Relaxed surfaces of ScRuSi (Pnma)

Miller indices refer to the conventional cell with roughly a = 6.7 Å, b = 4.2 Å, c = 6.9 Å. A slab's termination, or an adsorbate's site, needn't be the most stable one. Unless it was free, the lattice is the bulk crystal's, which may come from another functional.

A (101) slab (12 Ru, 12 Sc and 12 Si atoms), relaxed in r2SCAN:
36
Lattice="4.1572 0 0 0 9.5999 0 0 0 27.5671" pbc="T T F"
Si 3.118 2.03 7.516
Sc 3.118 8.899 7.626
Sc 1.039 4.167 7.657
Ru 1.039 6.973 8.073
Ru 1.039 1.479 8.43
Si 3.118 5.891 8.494
Ru 3.118 3.594 9.302
Si 1.039 8.889 9.52
Ru 3.118 7.789 10.05
Si 1.039 2.854 10.441
Sc 3.118 0.961 10.503
Sc 1.039 5.821 10.505
Sc 3.118 3.815 12.223
Si 3.118 6.714 12.279
Sc 1.039 8.716 12.374
Ru 1.039 1.894 12.728
Ru 1.039 6.071 13.31
Si 3.118 0.82 13.354
Si 1.039 3.786 14.213
Ru 3.118 8.136 14.257
Ru 3.118 2.713 14.839
Sc 3.118 5.49 15.193
Sc 1.039 0.792 15.344
Si 1.039 7.493 15.288
Si 3.118 1.753 17.126
Sc 1.039 3.645 17.064
Sc 3.118 8.385 17.062
Ru 1.039 6.418 17.517
Si 3.118 5.317 18.047
Ru 1.039 1.013 18.265
Ru 3.118 3.127 19.138
Si 1.039 8.316 19.073
Ru 3.118 7.233 19.494
Sc 3.118 0.44 19.91
Sc 1.039 5.307 19.941
Si 1.039 2.577 20.051

A (102) slab (16 Ru, 16 Sc and 16 Si atoms), relaxed in r2SCAN with the first 18 atoms held:
48
Lattice="4.1572 0 0 0 14.9941 0 0 0 27.8113" pbc="T T F"
Si 3.118 12.55 11.607
Sc 3.118 6.451 11.738
Ru 3.118 3.677 12.236
Sc 3.118 9.8 12.504
Ru 1.039 12.276 12.809
Ru 3.118 14.516 13.018
Sc 1.039 1.997 13.322
Ru 1.039 8.12 13.591
Sc 1.039 5.347 14.089
Si 1.039 14.241 14.22
Si 1.039 10.403 14.392
Si 3.118 7.292 14.505
Si 3.118 3.454 14.677
Sc 3.118 12.349 14.809
Ru 3.118 9.576 15.306
Sc 3.118 0.705 15.575
Ru 1.039 3.18 15.88
Ru 3.118 5.42 16.088
Ru 1.039 11.466 7.627
Sc 1.039 8.703 8.136
Si 3.118 10.55 8.343
Si 1.039 13.668 8.434
Si 3.118 6.55 8.655
Sc 3.118 0.593 8.866
Ru 3.118 12.865 9.148
Sc 3.118 3.941 9.552
Ru 1.039 6.368 9.682
Ru 3.118 8.619 9.852
Sc 1.039 11.108 10.223
Ru 1.039 2.173 10.51
Sc 1.039 14.462 11.101
Si 1.039 8.288 11.152
Si 1.039 4.513 11.309
Si 3.118 1.408 11.482
Sc 1.039 7.958 16.378
Ru 1.039 13.951 16.679
Sc 1.039 11.157 17.148
Si 1.039 5.246 17.269
Si 1.039 1.293 17.459
Si 3.118 13.104 17.563
Sc 3.118 3.204 17.702
Si 3.118 9.416 17.738
Ru 3.118 0.408 18.237
Sc 3.118 6.777 18.518
Ru 1.039 9.088 18.853
Ru 3.118 11.325 19.22
Sc 1.039 13.701 19.335
Si 1.039 11.065 20.186

A (201) slab (16 Ru, 16 Sc and 16 Si atoms), relaxed in r2SCAN:
48
Lattice="4.1572 0 0 0 15.3611 0 0 0 26.1371" pbc="T T F"
Si 3.118 12.796 7.6
Ru 1.039 13.893 7.587
Sc 3.118 0.458 7.747
Ru 3.118 10.425 8.016
Sc 3.118 7.635 8.3
Si 3.118 3.052 8.577
Si 1.039 9.4 8.592
Ru 1.039 2.274 9.332
Sc 1.039 4.962 9.412
Sc 1.039 12.091 9.499
Si 1.039 15.238 9.525
Ru 3.118 14.047 9.743
Ru 1.039 7.57 10.235
Sc 3.118 9.753 10.543
Si 3.118 6.315 10.717
Ru 3.118 3.906 10.838
Sc 3.118 1.093 11.058
Si 3.118 12.379 11.54
Si 1.039 2.919 11.658
Si 1.039 8.96 12.317
Ru 1.039 11.425 12.3
Sc 1.039 14.213 12.268
Sc 1.039 5.78 12.57
Ru 3.118 7.759 12.584
Ru 1.039 1.361 13.553
Sc 3.118 3.34 13.567
Si 3.118 0.16 13.82
Ru 3.118 13.056 13.837
Sc 3.118 10.268 13.869
Si 3.118 6.201 14.479
Si 1.039 12.102 14.597
Sc 1.039 8.027 15.079
Ru 1.039 5.214 15.299
Si 1.039 2.805 15.42
Sc 1.039 14.728 15.594
Ru 3.118 1.55 15.902
Ru 1.039 10.434 16.394
Si 3.118 9.243 16.612
Sc 3.118 12.39 16.638
Sc 3.118 4.158 16.725
Ru 3.118 6.846 16.805
Si 3.118 15.081 17.545
Si 1.039 6.068 17.56
Sc 1.039 1.485 17.837
Ru 1.039 14.056 18.121
Sc 1.039 8.662 18.39
Si 1.039 11.685 18.537
Ru 3.118 10.588 18.55

A (112) slab (20 Ru, 20 Sc and 20 Si atoms), relaxed in r2SCAN:
60
Lattice="7.8425 0 0 -3.4351 9.8813 0 0 0 26.1826" pbc="T T F"
Ru 0.78 0.174 7.609
Si -1.21 5.411 7.637
Si 3.8 8.178 7.771
Sc 0.992 7.05 7.949
Sc 2.741 2.208 7.985
Ru 5.829 3.247 8.217
Ru 0.792 4.283 8.312
Sc 5.608 0.402 8.522
Sc 3.979 5.261 8.529
Si -0.626 9.394 8.611
Ru -1.984 7.404 8.702
Si 0.005 2.083 8.76
Ru 2.936 7.502 9.85
Si 4.452 2.951 10.112
Si 1.598 5.511 10.185
Sc -1.093 4.616 10.325
Sc -2.893 9.649 10.251
Ru 3.623 0.746 10.561
Ru 6.475 1.782 10.742
Sc -0.098 7.787 10.914
Sc 1.725 2.785 11.011
Si 5.025 6.888 10.968
Si 2.218 9.443 11.213
Ru 3.643 4.919 11.288
Ru 0.771 5.007 12.388
Si 2.24 0.408 12.525
Si -0.603 3.044 12.693
Sc 2.71 7.109 12.745
Sc 4.526 2.097 12.866
Ru -2.06 8.09 12.997
Ru 0.828 9.157 13.186
Sc 5.52 5.269 13.316
Sc 7.336 0.257 13.437
Si 2.807 4.322 13.49
Si -0.036 6.958 13.658
Ru 1.432 2.359 13.795
Ru 6.403 2.447 14.895
Si 4.394 7.804 14.969
Si 5.021 0.478 15.214
Sc 0.479 4.582 15.171
Sc -1.134 9.461 15.268
Ru 3.571 5.584 15.44
Ru -1.419 6.62 15.622
Sc 3.297 2.75 15.858
Sc 1.662 7.598 15.931
Si 0.606 1.855 15.997
Si 5.594 4.415 16.07
Ru 3.675 9.745 16.332
Si 2.199 5.284 17.422
Ru 0.753 9.844 17.481
Si -0.606 7.854 17.571
Sc 6.067 2.105 17.654
Sc 4.438 6.964 17.661
Ru 1.412 3.084 17.87
Ru 4.217 4.12 17.965
Sc 1.212 0.316 18.233
Sc -0.538 5.159 18.197
Si 2.811 9.07 18.411
Si 3.414 1.956 18.545
Ru 1.424 7.193 18.574
